Relaxed structures: P-62m CaAgP(10-10) on P4mm BaTiO3(100)

3 cells of CaAgP(10-10) on 5 of BaTiO3(100), with [0001] along [010]; the film is strained by −3.9% and −4.7% in the plane and +3.6% along its normal. The learned potential PET-MAD placed the film on the substrate, for up to three pairs of terminations. DFT then relaxed up to 6 Å on each side of the interface, with the rest of the substrate held and the rest of the film rigid, and the same atoms of each slab alone.

The interface (36 Ag, 25 Ba, 36 Ca, 75 O, 36 P and 25 Ti atoms), relaxed in r2SCAN+rVV10:
233
Lattice="3.9762 0 0 0 20.1895 0 0 0 57.6" pbc="T T F"
Ba 0.01 0.02 6.947
O 1.981 1.968 6.902
Ba 0.01 4.058 6.947
O 1.981 6.006 6.902
Ba 0.01 8.096 6.947
O 1.981 10.044 6.902
Ba 0.01 12.134 6.947
O 1.981 14.082 6.902
Ba 0.01 16.172 6.947
O 1.981 18.119 6.902
O 3.968 1.98 8.813
Ti 2.004 2.074 8.795
O 1.986 3.969 8.805
O 3.968 6.018 8.813
Ti 2.004 6.112 8.795
O 1.986 8.007 8.805
O 3.968 10.056 8.813
Ti 2.004 10.15 8.795
O 1.986 12.045 8.805
O 3.968 14.093 8.813
Ti 2.004 14.188 8.795
O 1.986 16.083 8.805
O 3.968 18.131 8.813
Ti 2.004 18.226 8.795
O 1.986 20.12 8.805
O 1.986 1.972 10.842
O 1.986 6.01 10.842
O 1.986 10.048 10.842
O 1.986 14.086 10.842
O 1.986 18.124 10.842
Ba 0.004 0.014 10.852
Ba 0.004 4.052 10.852
Ba 0.004 8.089 10.852
Ba 0.004 12.127 10.852
Ba 0.004 16.165 10.852
O 0 1.974 12.813
Ti 1.988 2.087 12.813
O 1.988 3.953 12.813
O 0 6.012 12.813
Ti 1.988 6.125 12.813
O 1.988 7.991 12.813
O 0 10.05 12.813
Ti 1.988 10.163 12.813
O 1.988 12.029 12.813
O 0 14.088 12.813
Ti 1.988 14.201 12.813
O 1.988 16.067 12.813
O 0 18.126 12.813
Ti 1.988 18.239 12.813
O 1.988 20.105 12.813
Ba 0 0.013 14.801
O 1.988 1.974 14.801
Ba 0 4.051 14.801
O 1.988 6.012 14.801
Ba 0 8.088 14.801
O 1.988 10.05 14.801
Ba 0 12.126 14.801
O 1.988 14.088 14.801
Ba 0 16.164 14.801
O 1.988 18.126 14.801
O 0 1.974 16.789
Ti 1.988 2.087 16.789
O 1.988 3.953 16.789
O 0 6.012 16.789
Ti 1.988 6.125 16.789
O 1.988 7.991 16.789
O 0 10.05 16.789
Ti 1.988 10.163 16.789
O 1.988 12.029 16.789
O 0 14.088 16.789
Ti 1.988 14.201 16.789
O 1.988 16.067 16.789
O 0 18.126 16.789
Ti 1.988 18.239 16.789
O 1.988 20.105 16.789
Ba 0 0.013 18.777
O 1.988 1.974 18.777
Ba 0 4.051 18.777
O 1.988 6.012 18.777
Ba 0 8.088 18.777
O 1.988 10.05 18.777
Ba 0 12.126 18.777
O 1.988 14.088 18.777
Ba 0 16.164 18.777
O 1.988 18.126 18.777
Ti 1.982 6.132 20.688
O 1.995 7.976 20.733
O 0.01 10.044 20.74
Ti 1.934 14.175 20.69
O 0.016 1.967 20.784
Ti 1.968 2.076 20.811
O 1.994 3.97 20.789
O 0.013 6.015 20.771
Ti 1.982 10.16 20.774
O 1.998 12.033 20.754
O 0.03 14.076 20.765
O 1.997 16.04 20.793
O 0.016 18.122 20.808
Ti 1.966 18.256 20.816
O 1.995 20.094 20.815
Ba 0.001 4.041 22.713
Ba 0.016 8.146 22.737
O 1.997 10.006 22.699
O 1.998 14.017 22.723
Ba 3.964 16.18 22.734
O 1.997 1.962 22.756
O 2.001 6.139 22.783
Ba 3.967 11.981 22.76
Ba 3.968 0.014 22.874
O 1.996 18.131 22.853
O 1.964 4.117 24.534
Ti 1.955 13.971 24.514
Ti 2.074 6.097 24.6
O 0.014 1.978 24.743
O 1.999 12.032 24.701
Ti 1.961 2.365 24.826
O 0.016 9.927 24.755
O 0.026 13.996 24.772
O 2.007 15.827 24.812
O 3.93 6.109 24.861
Ti 1.952 10.202 24.935
O 0.023 17.975 24.859
Ti 1.962 18.191 24.945
O 1.965 7.933 25.01
O 1.994 20.026 25.199
Ca 0.006 15.857 26.139
Ca 3.969 8.109 26.363
Ca 3.971 0.609 26.584
P 1.994 2.837 27.278
P 1.992 10.043 27.354
P 1.997 17.288 27.392
Ag 1.989 5.41 27.744
Ag 1.994 12.498 27.768
Ag 1.99 19.396 28.396
Ag 1.994 15.14 28.842
P 0.003 6.616 29.11
Ag 1.992 8.284 29.212
P 0.005 13.568 29.187
Ca 0.004 3.749 29.265
Ca 0.005 10.661 29.31
Ag 1.992 1.671 29.531
Ca 0.005 17.365 29.488
P 0.004 0.044 29.693
Ag 1.993 5.827 30.827
Ag 1.994 12.6 30.891
Ag 1.994 19.303 31.192
P 1.993 10.057 31.411
P 1.993 3.379 31.466
P 1.994 16.769 31.507
Ca 0.005 8.044 31.851
Ca 0.006 14.792 31.867
Ca 0.005 1.418 32.067
Ca 0.006 4.722 33.081
Ca 0.006 11.452 33.081
Ca 0.006 18.182 33.081
P 1.993 6.709 33.57
P 1.993 13.438 33.57
P 1.993 20.168 33.57
Ag 1.993 2.489 34.061
Ag 1.993 9.219 34.061
Ag 1.993 15.949 34.061
Ca 0.006 0.54 35.656
P 0.005 3.354 35.655
Ag 1.993 5.029 35.652
Ca 0.006 7.269 35.656
P 0.005 10.084 35.655
Ag 1.993 11.759 35.652
Ca 0.006 13.999 35.656
P 0.005 16.814 35.655
Ag 1.993 18.489 35.652
Ag 1.995 2.492 37.248
Ag 1.995 9.222 37.248
Ag 1.995 15.951 37.248
P 1.994 6.71 37.742
P 1.994 13.44 37.742
P 1.994 20.17 37.742
Ca 0.006 4.722 38.229
Ca 0.006 11.452 38.229
Ca 0.006 18.181 38.229
Ca 0.006 1.357 39.362
Ca 0.006 8.087 39.362
Ca 0.006 14.817 39.362
P 1.993 3.344 39.851
P 1.993 10.073 39.851
P 1.993 16.803 39.851
Ag 1.993 5.854 40.343
Ag 1.993 12.584 40.343
Ag 1.993 19.314 40.343
Ag 1.993 1.664 41.934
Ca 0.006 3.905 41.938
P 0.005 6.719 41.937
Ag 1.993 8.394 41.934
Ca 0.006 10.634 41.938
P 0.005 13.449 41.937
Ag 1.993 15.124 41.934
Ca 0.006 17.364 41.938
P 0.005 20.178 41.937
Ag 1.995 5.857 43.53
Ag 1.995 12.587 43.53
Ag 1.995 19.316 43.53
P 1.994 3.345 44.023
P 1.994 10.075 44.023
P 1.994 16.805 44.023
Ca 0.006 1.357 44.511
Ca 0.006 8.087 44.511
Ca 0.006 14.817 44.511
Ca 0.006 4.722 45.644
Ca 0.006 11.452 45.644
Ca 0.006 18.182 45.644
P 1.993 6.708 46.092
P 1.993 13.438 46.092
P 1.993 20.168 46.092
Ag 1.992 2.486 46.617
Ag 1.992 9.216 46.617
Ag 1.992 15.946 46.617
Ca 0.004 0.527 48.22
P 0.006 3.367 48.232
Ag 1.992 5.03 48.178
Ca 0.004 7.257 48.22
P 0.006 10.097 48.232
Ag 1.992 11.76 48.178
Ca 0.004 13.987 48.22
P 0.006 16.827 48.232
Ag 1.992 18.49 48.178
Ag 1.994 2.33 49.678
Ag 1.994 9.059 49.678
Ag 1.994 15.789 49.678
P 1.989 6.651 50.258
P 1.989 13.381 50.258
P 1.989 20.111 50.258
Ca 0.002 4.867 50.743
Ca 0.002 11.597 50.743
Ca 0.002 18.326 50.743

The strained slab of P-62m CaAgP(10-10) alone (36 Ag, 36 Ca and 36 P atoms), relaxed in r2SCAN+rVV10:
108
Lattice="3.9762 0 0 0 20.1895 0 0 0 38.4" pbc="T T F"
Ca 0.017 1.486 7.247
Ca 0.017 8.217 7.247
Ca 0.017 14.945 7.248
P 2.005 3.262 7.718
P 2.005 9.992 7.719
P 2.005 16.721 7.719
Ag 2.005 5.682 8.326
Ag 2.006 12.413 8.327
Ag 2.006 19.141 8.325
P 0.018 0.002 9.733
P 0.018 6.732 9.734
P 0.018 13.461 9.735
Ag 2.005 1.654 9.809
Ca 0.017 3.886 9.769
Ag 2.005 8.384 9.808
Ca 0.017 10.616 9.769
Ag 2.006 15.114 9.809
Ca 0.018 17.345 9.769
Ag 2.005 5.856 11.38
Ag 2.005 12.586 11.381
Ag 2.006 19.316 11.38
P 2.006 3.337 11.882
P 2.006 10.066 11.882
P 2.006 16.797 11.882
Ca 0.018 1.345 12.355
Ca 0.018 8.075 12.355
Ca 0.018 14.805 12.356
Ca 0.018 4.71 13.479
Ca 0.018 11.439 13.479
Ca 0.018 18.169 13.479
P 2.006 6.696 13.968
P 2.006 13.426 13.968
P 2.006 20.156 13.968
Ag 2.006 2.477 14.46
Ag 2.006 9.206 14.46
Ag 2.006 15.936 14.46
Ca 0.019 0.527 16.054
P 0.018 3.341 16.053
Ag 2.006 5.017 16.05
Ca 0.019 7.257 16.054
P 0.018 10.071 16.053
Ag 2.006 11.747 16.05
Ca 0.019 13.987 16.054
P 0.018 16.801 16.053
Ag 2.006 18.476 16.05
Ag 2.007 2.479 17.647
Ag 2.007 9.209 17.647
Ag 2.007 15.939 17.647
P 2.006 6.697 18.14
P 2.006 13.427 18.14
P 2.006 20.157 18.14
Ca 0.019 4.709 18.627
Ca 0.019 11.439 18.627
Ca 0.019 18.169 18.627
Ca 0.018 1.345 19.761
Ca 0.018 8.074 19.761
Ca 0.018 14.804 19.761
P 2.006 3.331 20.25
P 2.006 10.061 20.25
P 2.006 16.791 20.25
Ag 2.006 5.841 20.741
Ag 2.006 12.571 20.741
Ag 2.006 19.301 20.741
Ag 2.006 1.652 22.332
Ca 0.019 3.892 22.336
P 0.018 6.706 22.335
Ag 2.006 8.382 22.332
Ca 0.019 10.622 22.336
P 0.018 13.436 22.335
Ag 2.006 15.111 22.332
Ca 0.019 17.352 22.336
P 0.018 20.166 22.335
Ag 2.007 5.844 23.929
Ag 2.007 12.574 23.929
Ag 2.007 19.304 23.929
P 2.006 3.332 24.422
P 2.006 10.062 24.422
P 2.006 16.792 24.422
Ca 0.019 1.344 24.909
Ca 0.019 8.074 24.909
Ca 0.019 14.804 24.909
Ca 0.018 4.71 26.043
Ca 0.018 11.439 26.043
Ca 0.018 18.169 26.043
P 2.005 6.695 26.49
P 2.005 13.425 26.49
P 2.005 20.155 26.49
Ag 2.005 2.474 27.015
Ag 2.005 9.204 27.015
Ag 2.005 15.933 27.015
Ca 0.017 0.515 28.618
P 0.019 3.354 28.63
Ag 2.005 5.018 28.576
Ca 0.017 7.245 28.618
P 0.019 10.084 28.63
Ag 2.005 11.748 28.576
Ca 0.017 13.975 28.618
P 0.019 16.814 28.63
Ag 2.005 18.477 28.576
Ag 2.007 2.317 30.076
Ag 2.007 9.047 30.076
Ag 2.007 15.777 30.076
P 2.002 6.638 30.657
P 2.002 13.368 30.657
P 2.002 20.098 30.657
Ca 0.015 4.854 31.141
Ca 0.015 11.584 31.141
Ca 0.015 18.314 31.141

The interface (36 Ag, 25 Ba, 36 Ca, 75 O, 36 P and 25 Ti atoms), relaxed in r2SCAN+rVV10:
233
Lattice="3.9762 0 0 0 20.1895 0 0 0 57.6" pbc="T T F"
Ba 0.01 0.02 7.036
O 1.981 1.968 6.991
Ba 0.01 4.058 7.036
O 1.981 6.006 6.991
Ba 0.01 8.096 7.036
O 1.981 10.044 6.991
Ba 0.01 12.134 7.036
O 1.981 14.082 6.991
Ba 0.01 16.172 7.036
O 1.981 18.119 6.991
O 3.968 1.98 8.902
Ti 2.004 2.074 8.884
O 1.986 3.969 8.894
O 3.968 6.018 8.902
Ti 2.004 6.112 8.884
O 1.986 8.007 8.894
O 3.968 10.056 8.902
Ti 2.004 10.15 8.884
O 1.986 12.045 8.894
O 3.968 14.093 8.902
Ti 2.004 14.188 8.884
O 1.986 16.083 8.894
O 3.968 18.131 8.902
Ti 2.004 18.226 8.884
O 1.986 20.12 8.894
Ba 0.004 0.014 10.941
O 1.986 1.972 10.931
Ba 0.004 4.052 10.941
O 1.986 6.01 10.931
Ba 0.004 8.089 10.941
O 1.986 10.048 10.931
Ba 0.004 12.127 10.941
O 1.986 14.086 10.931
Ba 0.004 16.165 10.941
O 1.986 18.124 10.931
O 0 1.974 12.902
Ti 1.988 2.087 12.902
O 1.988 3.953 12.902
O 0 6.012 12.902
Ti 1.988 6.125 12.902
O 1.988 7.991 12.902
O 0 10.05 12.902
Ti 1.988 10.163 12.902
O 1.988 12.029 12.902
O 0 14.088 12.902
Ti 1.988 14.201 12.902
O 1.988 16.067 12.902
O 0 18.126 12.902
Ti 1.988 18.239 12.902
O 1.988 20.105 12.902
Ba 0 0.013 14.89
O 1.988 1.974 14.89
Ba 0 4.051 14.89
O 1.988 6.012 14.89
Ba 0 8.088 14.89
O 1.988 10.05 14.89
Ba 0 12.126 14.89
O 1.988 14.088 14.89
Ba 0 16.164 14.89
O 1.988 18.126 14.89
O 0 1.974 16.878
Ti 1.988 2.087 16.878
O 1.988 3.953 16.878
O 0 6.012 16.878
Ti 1.988 6.125 16.878
O 1.988 7.991 16.878
O 0 10.05 16.878
Ti 1.988 10.163 16.878
O 1.988 12.029 16.878
O 0 14.088 16.878
Ti 1.988 14.201 16.878
O 1.988 16.067 16.878
O 0 18.126 16.878
Ti 1.988 18.239 16.878
O 1.988 20.105 16.878
Ba 0 0.013 18.866
O 1.988 1.974 18.866
Ba 0 4.051 18.866
O 1.988 6.012 18.866
Ba 0 8.088 18.866
O 1.988 10.05 18.866
Ba 0 12.126 18.866
O 1.988 14.088 18.866
Ba 0 16.164 18.866
O 1.988 18.126 18.866
Ti 1.986 2.106 20.773
O 1.994 3.941 20.815
O 0.007 6.004 20.824
O 1.998 8 20.839
Ti 1.94 10.13 20.774
O 0.008 1.981 20.861
Ti 1.984 6.12 20.861
O 0.032 10.036 20.853
O 2 12.007 20.876
O 0.026 14.089 20.9
Ti 1.954 14.223 20.889
O 2.002 16.062 20.907
O 0.027 18.111 20.883
Ti 1.949 18.21 20.879
O 2 20.104 20.877
Ba 0.02 0.023 22.763
Ba 3.973 4.12 22.827
O 1.991 5.957 22.77
Ba 0.004 7.928 22.835
O 2.001 9.986 22.807
Ba 3.971 12.124 22.801
O 1.99 2.138 22.892
O 1.977 18.104 22.882
O 1.986 14.084 22.956
Ba 0.001 16.177 23.049
O 2.027 0.092 24.517
Ti 1.998 9.901 24.596
Ti 1.951 2.048 24.706
O 1.991 7.979 24.723
Ti 2.101 18.537 24.842
O 3.976 5.882 24.895
O 3.974 9.911 24.895
O 1.983 11.745 24.917
O 3.96 13.848 24.918
O 3.914 18.215 24.887
O 0.042 2.049 24.997
Ti 2.002 14.153 24.966
O 2.015 3.886 25.133
Ti 2.013 6.168 25.071
O 1.979 15.946 25.188
Ca 3.973 11.81 26.185
Ca 0.018 4.049 26.425
Ag 3.951 1.055 27.438
Ca 1.964 16.733 27.417
P 1.958 19.524 27.367
P 1.981 6.213 27.47
Ag 3.964 7.987 27.526
P 1.975 13.304 27.542
Ag 3.961 14.642 27.891
Ag 3.955 18.859 28.927
Ag 3.961 5.471 29.03
Ag 3.956 12.168 29.126
P 3.956 2.93 29.306
P 3.96 9.716 29.385
P 3.955 16.454 29.569
Ca 1.966 0.977 29.813
Ca 1.973 7.763 29.898
Ca 1.969 14.465 30.175
Ca 1.97 4.291 30.97
Ca 1.97 11.005 31.036
Ca 1.967 17.853 31.079
P 3.959 6.307 31.549
P 3.955 19.802 31.55
P 3.958 13.034 31.629
Ag 3.957 2.112 31.992
Ag 3.959 8.821 32.031
Ag 3.957 15.586 32.135
Ca 1.969 0.161 33.635
P 1.969 2.976 33.634
Ag 3.956 4.651 33.631
Ca 1.969 6.891 33.635
P 1.969 9.705 33.634
Ag 3.956 11.381 33.631
Ca 1.969 13.621 33.635
P 1.969 16.435 33.634
Ag 3.956 18.111 33.631
Ag 3.958 2.114 35.227
Ag 3.958 8.843 35.227
Ag 3.958 15.573 35.227
P 3.957 6.332 35.72
P 3.957 13.062 35.72
P 3.957 19.791 35.72
Ca 1.969 4.344 36.208
Ca 1.969 11.073 36.208
Ca 1.969 17.803 36.208
Ca 1.969 0.979 37.341
Ca 1.969 7.709 37.341
Ca 1.969 14.439 37.341
P 3.957 2.965 37.83
P 3.957 9.695 37.83
P 3.957 16.425 37.83
Ag 3.957 5.476 38.322
Ag 3.957 12.206 38.322
Ag 3.957 18.936 38.322
Ag 3.956 1.286 39.913
Ca 1.969 3.526 39.917
P 1.969 6.34 39.916
Ag 3.956 8.016 39.913
Ca 1.969 10.256 39.917
P 1.969 13.07 39.916
Ag 3.956 14.746 39.913
Ca 1.969 16.986 39.917
P 1.969 19.8 39.916
Ag 3.958 5.479 41.509
Ag 3.958 12.208 41.509
Ag 3.958 18.938 41.509
P 3.957 2.967 42.002
P 3.957 9.697 42.002
P 3.957 16.427 42.002
Ca 1.969 0.979 42.49
Ca 1.969 7.709 42.49
Ca 1.969 14.438 42.49
Ca 1.969 4.344 43.623
Ca 1.969 11.074 43.623
Ca 1.969 17.803 43.623
P 3.957 6.33 44.112
P 3.957 13.06 44.112
P 3.957 19.79 44.112
Ag 3.957 2.111 44.604
Ag 3.957 8.841 44.604
Ag 3.957 15.571 44.604
P 1.97 2.968 46.132
P 1.97 9.698 46.132
P 1.97 16.428 46.132
Ca 1.968 0.169 46.212
Ag 3.955 4.651 46.173
Ca 1.968 6.899 46.212
Ag 3.955 11.381 46.173
Ca 1.968 13.628 46.212
Ag 3.955 18.111 46.173
Ag 3.955 2.076 47.775
Ag 3.955 8.806 47.775
Ag 3.955 15.536 47.775
P 3.955 6.336 48.286
P 3.955 13.066 48.286
P 3.955 19.796 48.286
Ca 1.967 4.239 48.703
Ca 1.967 10.969 48.703
Ca 1.967 17.699 48.703
Ca 1.964 0.975 50.078
Ca 1.964 7.705 50.078
Ca 1.964 14.435 50.078
P 3.951 2.84 50.296
P 3.951 9.57 50.296
P 3.951 16.3 50.296
Ag 3.955 5.239 50.664
Ag 3.955 11.968 50.664
Ag 3.955 18.698 50.664

The strained slab of P-62m CaAgP(10-10) alone (36 Ag, 36 Ca and 36 P atoms), relaxed in r2SCAN+rVV10:
108
Lattice="3.9762 0 0 0 20.1895 0 0 0 38.4" pbc="T T F"
P 1.97 6.289 7.547
P 1.971 13.018 7.548
P 1.971 19.749 7.547
Ca 1.969 3.523 7.58
Ca 1.969 10.252 7.581
Ca 1.97 16.983 7.58
Ag 3.96 1.094 7.771
Ag 3.959 7.823 7.772
Ag 3.959 14.552 7.771
Ag 3.957 5.422 9.125
Ag 3.958 12.152 9.127
Ag 3.958 18.882 9.124
P 3.958 2.952 9.577
P 3.958 9.682 9.578
P 3.958 16.412 9.577
Ca 1.97 0.915 10.138
Ca 1.97 7.645 10.138
Ca 1.97 14.375 10.138
Ca 1.97 4.314 11.24
Ca 1.97 11.044 11.24
Ca 1.97 17.773 11.239
P 3.958 6.291 11.768
P 3.959 13.021 11.768
P 3.959 19.751 11.768
Ag 3.958 2.071 12.253
Ag 3.957 8.802 12.251
Ag 3.959 15.532 12.252
Ca 1.971 0.137 13.825
P 1.971 2.951 13.824
Ag 3.958 4.627 13.821
Ca 1.971 6.867 13.825
P 1.971 9.681 13.824
Ag 3.958 11.357 13.821
Ca 1.971 13.597 13.825
P 1.971 16.411 13.824
Ag 3.958 18.087 13.821
Ag 3.96 2.09 15.417
Ag 3.96 8.819 15.417
Ag 3.96 15.549 15.417
P 3.959 6.308 15.911
P 3.959 13.037 15.911
P 3.959 19.767 15.911
Ca 1.971 4.319 16.398
Ca 1.971 11.049 16.398
Ca 1.971 17.779 16.398
Ca 1.971 0.955 17.532
Ca 1.971 7.685 17.532
Ca 1.971 14.415 17.532
P 3.959 2.941 18.021
P 3.959 9.671 18.021
P 3.959 16.401 18.021
Ag 3.959 5.452 18.512
Ag 3.959 12.182 18.512
Ag 3.959 18.912 18.512
Ag 3.958 1.262 20.103
Ca 1.971 3.502 20.107
P 1.971 6.316 20.106
Ag 3.958 7.992 20.103
Ca 1.971 10.232 20.107
P 1.971 13.046 20.106
Ag 3.958 14.722 20.103
Ca 1.971 16.962 20.107
P 1.971 19.776 20.106
Ag 3.96 5.454 21.699
Ag 3.96 12.184 21.699
Ag 3.96 18.914 21.699
P 3.959 2.943 22.193
P 3.959 9.672 22.193
P 3.959 16.402 22.193
Ca 1.971 0.955 22.68
Ca 1.971 7.684 22.68
Ca 1.971 14.414 22.68
Ca 1.971 4.32 23.813
Ca 1.971 11.05 23.813
Ca 1.971 17.779 23.813
P 3.959 6.306 24.302
P 3.959 13.036 24.302
P 3.959 19.766 24.302
Ag 3.959 2.087 24.794
Ag 3.959 8.817 24.794
Ag 3.959 15.547 24.794
P 1.972 2.944 26.322
P 1.972 9.674 26.322
P 1.972 16.404 26.322
Ca 1.97 0.145 26.402
Ag 3.957 4.627 26.363
Ca 1.97 6.874 26.402
Ag 3.957 11.357 26.363
Ca 1.97 13.604 26.402
Ag 3.957 18.087 26.363
Ag 3.957 2.052 27.965
Ag 3.957 8.782 27.965
Ag 3.957 15.512 27.965
P 3.957 6.312 28.477
P 3.957 13.042 28.477
P 3.957 19.772 28.477
Ca 1.969 4.215 28.893
Ca 1.969 10.945 28.893
Ca 1.969 17.675 28.893
Ca 1.966 0.951 30.268
Ca 1.966 7.681 30.268
Ca 1.966 14.411 30.268
P 3.953 2.816 30.486
P 3.953 9.546 30.486
P 3.953 16.276 30.486
Ag 3.957 5.214 30.855
Ag 3.957 11.944 30.855
Ag 3.957 18.674 30.855

The interface (36 Ag, 25 Ba, 36 Ca, 75 O, 36 P and 25 Ti atoms), relaxed in r2SCAN+rVV10:
233
Lattice="3.9762 0 0 0 20.1895 0 0 0 57.6" pbc="T T F"
O 1.981 1.968 7.105
O 1.981 6.006 7.105
O 1.981 10.044 7.105
O 1.981 14.082 7.105
O 1.981 18.119 7.105
Ba 0.01 0.02 7.15
Ba 0.01 4.058 7.15
Ba 0.01 8.096 7.15
Ba 0.01 12.134 7.15
Ba 0.01 16.172 7.15
O 3.968 1.98 9.016
Ti 2.004 2.074 8.998
O 1.986 3.969 9.008
O 3.968 6.018 9.016
Ti 2.004 6.112 8.998
O 1.986 8.007 9.008
O 3.968 10.056 9.016
Ti 2.004 10.15 8.998
O 1.986 12.045 9.008
O 3.968 14.093 9.016
Ti 2.004 14.188 8.998
O 1.986 16.083 9.008
O 3.968 18.131 9.016
Ti 2.004 18.226 8.998
O 1.986 20.12 9.008
O 1.986 1.972 11.045
O 1.986 6.01 11.045
O 1.986 10.048 11.045
O 1.986 14.086 11.045
O 1.986 18.124 11.045
Ba 0.004 0.014 11.056
Ba 0.004 4.052 11.056
Ba 0.004 8.089 11.056
Ba 0.004 12.127 11.056
Ba 0.004 16.165 11.056
O 0 1.974 13.016
Ti 1.988 2.087 13.016
O 1.988 3.953 13.016
O 0 6.012 13.016
Ti 1.988 6.125 13.016
O 1.988 7.991 13.016
O 0 10.05 13.016
Ti 1.988 10.163 13.016
O 1.988 12.029 13.016
O 0 14.088 13.016
Ti 1.988 14.201 13.016
O 1.988 16.067 13.016
O 0 18.126 13.016
Ti 1.988 18.239 13.016
O 1.988 20.105 13.016
Ba 0 0.013 15.004
O 1.988 1.974 15.004
Ba 0 4.051 15.004
O 1.988 6.012 15.004
Ba 0 8.088 15.004
O 1.988 10.05 15.004
Ba 0 12.126 15.004
O 1.988 14.088 15.004
Ba 0 16.164 15.004
O 1.988 18.126 15.004
O 0 1.974 16.992
Ti 1.988 2.087 16.992
O 1.988 3.953 16.992
O 0 6.012 16.992
Ti 1.988 6.125 16.992
O 1.988 7.991 16.992
O 0 10.05 16.992
Ti 1.988 10.163 16.992
O 1.988 12.029 16.992
O 0 14.088 16.992
Ti 1.988 14.201 16.992
O 1.988 16.067 16.992
O 0 18.126 16.992
Ti 1.988 18.239 16.992
O 1.988 20.105 16.992
Ba 0 0.013 18.98
O 1.988 1.974 18.98
Ba 0 4.051 18.98
O 1.988 6.012 18.98
Ba 0 8.088 18.98
O 1.988 10.05 18.98
Ba 0 12.126 18.98
O 1.988 14.088 18.98
Ba 0 16.164 18.98
O 1.988 18.126 18.98
Ti 1.942 2.113 20.916
Ti 2.058 10.144 20.887
O 0.023 1.967 20.972
O 1.99 3.938 20.951
O 0.002 6.007 20.954
Ti 1.977 6.137 20.994
O 1.982 7.997 20.957
O 3.945 10.03 20.959
O 1.992 11.996 20.964
O 0.027 14.11 20.983
Ti 1.962 14.235 21.035
O 2.009 16.098 21.022
O 0.045 18.105 21.031
Ti 1.924 18.187 20.963
O 2 20.068 21.002
Ba 3.949 0.009 22.91
O 1.989 6.006 22.911
O 1.974 9.996 22.899
Ba 0.02 12.144 22.898
O 1.997 2.079 22.965
Ba 3.95 4.129 22.979
Ba 0.006 7.964 22.977
O 1.995 14.037 22.954
O 2.006 18.092 23.102
Ba 0.007 16.107 23.194
O 1.988 0.017 24.715
Ti 2.042 10.033 24.697
Ti 1.873 2.029 24.815
O 1.972 8.067 24.948
O 0.048 2.074 25.004
O 0.02 5.937 25.029
O 3.947 10.028 24.953
O 1.962 11.841 25.021
O 3.944 13.807 25.021
Ti 1.945 18.433 24.974
O 2.007 15.906 25.093
O 2.015 3.912 25.242
Ti 1.964 6.196 25.239
Ti 2.07 14.038 25.157
O 0.056 18.143 25.243
Ca 0.014 11.787 26.503
Ca 0.007 4.207 26.622
Ag 1.987 8.638 27.163
Ag 2.002 15.868 27.261
Ag 2.031 2.05 27.532
P 1.997 6.134 27.622
P 1.998 13.426 27.596
P 2.012 19.852 27.6
Ca 0.018 18.019 27.67
Ca 0.009 7.639 29.134
Ca 0.013 14.52 29.233
Ca 0.03 0.999 29.297
P 2 9.704 29.402
P 2.003 16.575 29.606
P 2.015 3.031 29.734
Ag 2.002 12.146 29.829
Ag 2.002 5.468 30.082
Ag 2.012 18.995 30.082
Ca 0.015 10.326 31.514
Ca 0.021 3.635 31.676
P 0.016 6.427 31.705
Ag 2.003 8.081 31.668
P 0.017 13.11 31.663
Ag 2.005 14.77 31.721
Ca 0.018 17.064 31.665
Ag 2.01 1.343 31.767
P 0.021 19.845 31.75
Ag 2.007 5.535 33.259
Ag 2.007 12.265 33.259
Ag 2.007 18.995 33.259
P 2.006 3.023 33.753
P 2.006 9.753 33.753
P 2.006 16.483 33.753
Ca 0.018 1.035 34.24
Ca 0.018 7.765 34.24
Ca 0.018 14.495 34.24
Ca 0.018 4.4 35.373
Ca 0.018 11.13 35.373
Ca 0.018 17.86 35.373
P 2.006 6.387 35.862
P 2.006 13.117 35.862
P 2.006 19.846 35.862
Ag 2.006 2.167 36.354
Ag 2.006 8.897 36.354
Ag 2.006 15.627 36.354
Ca 0.018 0.218 37.949
P 0.018 3.032 37.948
Ag 2.005 4.708 37.945
Ca 0.018 6.948 37.949
P 0.018 9.762 37.948
Ag 2.005 11.437 37.945
Ca 0.018 13.678 37.949
P 0.018 16.492 37.948
Ag 2.005 18.167 37.945
Ag 2.007 2.17 39.541
Ag 2.007 8.9 39.541
Ag 2.007 15.63 39.541
P 2.006 6.388 40.035
P 2.006 13.118 40.035
P 2.006 19.848 40.035
Ca 0.018 4.4 40.522
Ca 0.018 11.13 40.522
Ca 0.018 17.86 40.522
Ca 0.018 1.035 41.655
Ca 0.018 7.765 41.655
Ca 0.018 14.495 41.655
P 2.006 3.022 42.144
P 2.006 9.752 42.144
P 2.006 16.482 42.144
Ag 2.006 5.532 42.636
Ag 2.006 12.262 42.636
Ag 2.006 18.992 42.636
Ag 2.005 1.343 44.227
Ca 0.018 3.583 44.231
P 0.018 6.397 44.23
Ag 2.005 8.072 44.227
Ca 0.018 10.313 44.231
P 0.018 13.127 44.23
Ag 2.005 14.802 44.227
Ca 0.018 17.042 44.231
P 0.018 19.857 44.23
Ag 2.007 5.535 45.823
Ag 2.007 12.265 45.823
Ag 2.007 18.995 45.823
P 2.005 3.015 46.296
P 2.005 9.745 46.296
P 2.005 16.475 46.296
Ca 0.018 1.039 46.801
Ca 0.018 7.769 46.801
Ca 0.018 14.499 46.801
Ca 0.018 4.362 47.893
Ca 0.018 11.092 47.893
Ca 0.018 17.822 47.893
P 2.005 6.398 48.468
P 2.005 13.128 48.468
P 2.005 19.858 48.468
Ag 2.002 2.154 48.928
Ag 2.002 8.884 48.928
Ag 2.002 15.614 48.928
Ag 2.008 4.573 50.304
Ag 2.008 11.302 50.304
Ag 2.008 18.032 50.304
Ca 0.014 0.248 50.45
Ca 0.014 6.978 50.45
Ca 0.014 13.708 50.45
P 0.021 3.04 50.511
P 0.021 9.77 50.511
P 0.021 16.5 50.511
